Relaxed crystal structures

Gd2Si2O7 (C2/m), relaxed in r2SCAN:
{"group": "C2/m", "cell": {"a": 6.979, "b": 9.115, "c": 4.748, "beta": 101.49}, "sites": [["Gd", "4g", 0, 0.3054, 0], ["Si", "4i", 0.2164, 0, 0.4146], ["O", "2c", 0, 0, 0.5], ["O", "4i", 0.3763, 0, 0.7135], ["O", "8j", 0.2358, 0.1469, 0.2258]]}

Gd2MgBe2Si2O10 (P21/c), relaxed in r2SCAN:
{"group": "P2_1/c", "cell": {"a": 4.727, "b": 7.527, "c": 10.02, "beta": 90.73}, "sites": [["Gd", "4e", -0.003, 0.1077, 0.3269], ["Mg", "2a", 0, 0, 0], ["Si", "4e", 0.4824, 0.2761, 0.0795], ["Be", "4e", 0.5381, 0.4122, 0.3391], ["O", "4e", 0.2459, 0.4154, 0.0289], ["O", "4e", 0.688, 0.2924, 0.4594], ["O", "4e", 0.6892, 0.3418, 0.2013], ["O", "4e", 0.3028, 0.1054, 0.1363], ["O", "4e", 0.2063, 0.4115, 0.3357]]}

GdSbSiO6 (P312), relaxed in r2SCAN:
{"group": "P312", "cell": {"a": 4.981, "c": 4.963}, "sites": [["Gd", "1a", 0, 0, 0], ["Si", "1d", "1/3", "2/3", 0.5], ["Sb", "1f", "2/3", "1/3", 0.5], ["O", "6l", 0.3569, -0.0263, 0.291]]}

LiGdSiO4 (I-4), relaxed in HSE06:
{"group": "I-4", "cell": {"a": 5.051, "c": 6.175}, "sites": [["Si", "2a", 0, 0, 0], ["Gd", "2b", 0, 0, 0.5], ["Li", "2c", 0, 0.5, 0.25], ["O", "8g", 0.1744, 0.1997, 0.1507]]}

CaGd2BeAl2Si2O12 (I41/acd), relaxed in r2SCAN:
{"group": "I4_1/acd", "origin": 2, "cell": {"a": 11.887, "c": 11.888}, "sites": [["Gd", "16e", 0.1205, 0, 0.25], ["Ca", "8b", 0, 0.25, 0.125], ["Al", "16c", 0, 0, 0], ["Si", "16e", 0.374, 0, 0.25], ["Be", "8a", 0, 0.25, 0.375], ["O", "32g", -0.0415, 0.0448, 0.152], ["O", "32g", 0.154, -0.0367, 0.0483], ["O", "32g", 0.0503, 0.1462, -0.0322]]}

Gd2MgSiO6 (P21/c), relaxed in r2SCAN:
{"group": "P2_1/n", "cell": {"a": 5.262, "b": 5.356, "c": 7.476, "beta": 90.21}, "sites": [["Gd", "4e", 0.9897, 0.0454, 0.2498], ["Mg", "2c", 0, 0.5, 0], ["Si", "2b", 0.5, 0, 0], ["O", "4e", 0.0787, 0.4809, 0.267], ["O", "4e", 0.6936, 0.2725, 0.0437], ["O", "4e", 0.7292, 0.3045, 0.4599]]}

GdSiBO5 (P31), relaxed in r2SCAN:
{"group": "P3_1", "cell": {"a": 6.729, "c": 6.564}, "sites": [["Gd", "3a", 0.5805, -0.001, 0], ["Si", "3a", 0.5767, -0.0012, 0.5025], ["B", "3a", 0.1177, 0.0173, 0.9684], ["O", "3a", 0.3561, 0.197, 0.0255], ["O", "3a", 0.194, 0.3348, 0.3182], ["O", "3a", 0.616, 0.4789, 0.3356], ["O", "3a", 0.4606, 0.6099, -0.0013], ["O", "3a", 0.0724, 0.0576, 0.763]]}

GdSiBO5 (P21/c), relaxed in r2SCAN:
{"group": "P2_1/c", "cell": {"a": 4.819, "b": 7.499, "c": 9.56, "beta": 91}, "sites": [["Gd", "4e", 1.0019, 0.112, 0.3363], ["B", "4e", 0.459, 0.2797, 0.0778], ["Si", "4e", 0.5163, 0.4157, 0.3375], ["O", "4e", 0.2411, 0.3969, 0.0396], ["O", "4e", 0.6309, 0.2736, 0.4548], ["O", "4e", 0.6614, 0.3516, 0.1893], ["O", "4e", 0.3467, 0.113, 0.1446], ["O", "4e", 0.1863, 0.411, 0.3275]]}
